Relaxed structures: Hf3SiN

The outermost plane of Hf on both faces of a (110) film of Hf3SiN was replaced by Ti or Zr. The film has 30 atoms in its cell. They relaxed, at the in-plane lattice that an earlier step gave it.

A (110) film of Hf3SiN, about 10 Å thick (on the ordered crystal's own axes), relaxed in PBEsol:
30
Lattice="8.4492 0 0 0 5.7219 0 0 0 21.7911" pbc="T T F"
Si 2.112 3.814 6.745
Hf 4.672 4.934 6.704
Hf 8.002 4.934 6.704
Hf 6.337 1.584 7.545
N 4.248 0.97 7.73
N 8.425 0.97 7.73
Hf 2.112 0.476 7.923
Si 6.337 4.002 8.483
Hf 0.455 2.882 8.786
Hf 3.769 2.882 8.786
Hf 4.678 0.103 9.773
Hf 7.996 0.103 9.773
Si 2.112 4.656 10.075
Hf 6.337 2.533 10.722
N 0 1.975 10.896
N 4.225 1.975 10.896
Hf 2.112 1.417 11.069
Si 6.337 5.017 11.716
Hf 0.453 3.847 12.018
Hf 3.771 3.847 12.018
Hf 4.68 1.069 13.005
Hf 7.994 1.069 13.005
Si 2.112 5.67 13.308
Hf 6.337 3.475 13.868
N 0.024 2.981 14.062
N 4.201 2.981 14.062
Hf 2.112 2.366 14.246
Si 6.337 0.137 15.046
Hf 0.447 4.738 15.087
Hf 3.777 4.738 15.087

A (110) film of Hf3SiN, about 10 Å thick (on the ordered crystal's own axes), relaxed in r2SCAN:
30
Lattice="8.4492 0 0 0 5.7219 0 0 0 21.7911" pbc="T T F"
Hf 4.662 4.94 6.635
Hf 8.012 4.94 6.635
Si 2.112 3.806 6.659
Hf 6.337 1.566 7.502
N 4.244 0.954 7.702
N 8.43 0.954 7.702
Hf 2.112 0.437 7.913
Si 6.337 3.993 8.419
Hf 0.461 2.886 8.748
Hf 3.764 2.886 8.748
Hf 4.673 0.096 9.757
Hf 8.001 0.096 9.757
Si 2.112 4.645 10.078
Hf 6.337 2.548 10.704
N 0 1.975 10.896
N 4.225 1.975 10.896
Hf 2.112 1.403 11.087
Si 6.337 5.027 11.714
Hf 0.448 3.855 12.034
Hf 3.776 3.855 12.034
Hf 4.685 1.065 13.043
Hf 7.988 1.065 13.043
Si 2.112 5.68 13.373
Hf 6.337 3.513 13.878
N 0.019 2.997 14.089
N 4.205 2.997 14.089
Hf 2.112 2.385 14.289
Si 6.337 0.145 15.132
Hf 0.437 4.732 15.156
Hf 3.787 4.732 15.156

A (110) film of Hf3SiN, about 10 Å thick (on the ordered crystal's own axes), with Ti for the outermost Hf, spin-polarized, relaxed in PBEsol:
30
Lattice="8.4492 0 0 0 5.7219 0 0 0 21.3831" pbc="T T F"
Si 2.112 3.844 6.569
Ti 4.6 4.981 6.664
Ti 8.074 4.981 6.664
Hf 6.337 1.529 7.378
N 4.244 0.969 7.541
N 8.43 0.969 7.541
Hf 2.112 0.487 7.723
Si 6.337 4.022 8.203
Hf 0.453 2.89 8.575
Hf 3.771 2.89 8.575
Hf 4.679 0.1 9.583
Hf 7.995 0.1 9.583
Si 2.112 4.664 9.861
Hf 6.337 2.55 10.495
N 0 1.975 10.692
N 4.225 1.975 10.692
Hf 2.112 1.401 10.888
Si 6.337 5.008 11.522
Hf 0.454 3.85 11.8
Hf 3.771 3.85 11.8
Hf 4.678 1.061 12.808
Hf 7.996 1.061 12.808
Si 2.112 5.651 13.18
Hf 6.337 3.463 13.66
N 0.02 2.981 13.842
N 4.205 2.981 13.842
Hf 2.112 2.421 14.005
Ti 0.376 4.692 14.719
Ti 3.849 4.692 14.719
Si 6.337 0.107 14.814

A (110) film of Hf3SiN, about 10 Å thick (on the ordered crystal's own axes), with Ti for the outermost Hf, spin-polarized, relaxed in r2SCAN (doubtful):
30
Lattice="8.4492 0 0 0 5.7219 0 0 0 21.3831" pbc="T T F"
Si 2.112 3.823 6.456
Ti 4.55 4.933 6.565
Ti 8.124 4.933 6.565
Hf 6.337 1.518 7.346
N 4.242 0.96 7.508
N 8.431 0.96 7.508
Hf 2.112 0.441 7.702
Si 6.337 4.024 8.159
Hf 0.46 2.894 8.54
Hf 3.765 2.894 8.54
Hf 4.683 0.089 9.559
Hf 7.991 0.089 9.559
Si 2.112 4.65 9.86
Hf 6.337 2.568 10.48
N 0 1.975 10.692
N 4.225 1.975 10.692
Hf 2.112 1.382 10.903
Si 6.337 5.022 11.523
Hf 0.458 3.861 11.824
Hf 3.766 3.861 11.824
Hf 4.684 1.057 12.843
Hf 7.989 1.057 12.843
Si 2.112 5.649 13.224
Hf 6.337 3.51 13.681
N 0.018 2.99 13.875
N 4.207 2.99 13.875
Hf 2.112 2.433 14.037
Ti 0.325 4.739 14.818
Ti 3.9 4.739 14.818
Si 6.337 0.127 14.927

A (110) film of Hf3SiN, about 10 Å thick (on the ordered crystal's own axes), with Zr for the outermost Hf, relaxed in PBEsol:
30
Lattice="8.4492 0 0 0 5.7219 0 0 0 21.3831" pbc="T T F"
Zr 4.654 4.931 6.446
Zr 8.02 4.931 6.446
Si 2.112 3.795 6.545
Hf 6.337 1.576 7.353
N 4.246 0.976 7.536
N 8.428 0.976 7.536
Hf 2.112 0.465 7.723
Si 6.337 4.01 8.256
Hf 0.454 2.878 8.58
Hf 3.771 2.878 8.58
Hf 4.681 0.103 9.566
Hf 7.993 0.103 9.566
Si 2.112 4.65 9.869
Hf 6.337 2.543 10.512
N 0 1.975 10.692
N 4.225 1.975 10.692
Hf 2.112 1.408 10.871
Si 6.337 5.023 11.514
Hf 0.456 3.848 11.817
Hf 3.768 3.848 11.817
Hf 4.678 1.073 12.803
Hf 7.995 1.073 12.803
Si 2.112 5.662 13.127
Hf 6.337 3.485 13.66
N 0.021 2.975 13.847
N 4.203 2.975 13.847
Hf 2.112 2.375 14.03
Si 6.337 0.155 14.838
Zr 0.429 4.742 14.937
Zr 3.795 4.742 14.937

A (110) film of Hf3SiN, about 10 Å thick (on the ordered crystal's own axes), with Zr for the outermost Hf, relaxed in r2SCAN:
30
Lattice="8.4492 0 0 0 5.7219 0 0 0 21.3831" pbc="T T F"
Zr 4.647 4.933 6.366
Zr 8.026 4.933 6.366
Si 2.112 3.778 6.468
Hf 6.337 1.558 7.304
N 4.244 0.96 7.513
N 8.43 0.96 7.513
Hf 2.112 0.426 7.713
Si 6.337 3.999 8.195
Hf 0.461 2.879 8.546
Hf 3.764 2.879 8.546
Hf 4.678 0.097 9.549
Hf 7.996 0.097 9.549
Si 2.112 4.638 9.871
Hf 6.337 2.559 10.498
N 0 1.975 10.692
N 4.225 1.975 10.692
Hf 2.112 1.391 10.885
Si 6.337 5.034 11.512
Hf 0.453 3.854 11.834
Hf 3.772 3.854 11.834
Hf 4.685 1.071 12.837
Hf 7.988 1.071 12.837
Si 2.112 5.673 13.188
Hf 6.337 3.524 13.671
N 0.019 2.991 13.87
N 4.205 2.991 13.87
Hf 2.112 2.392 14.079
Si 6.337 0.173 14.915
Zr 0.423 4.739 15.017
Zr 3.802 4.739 15.017
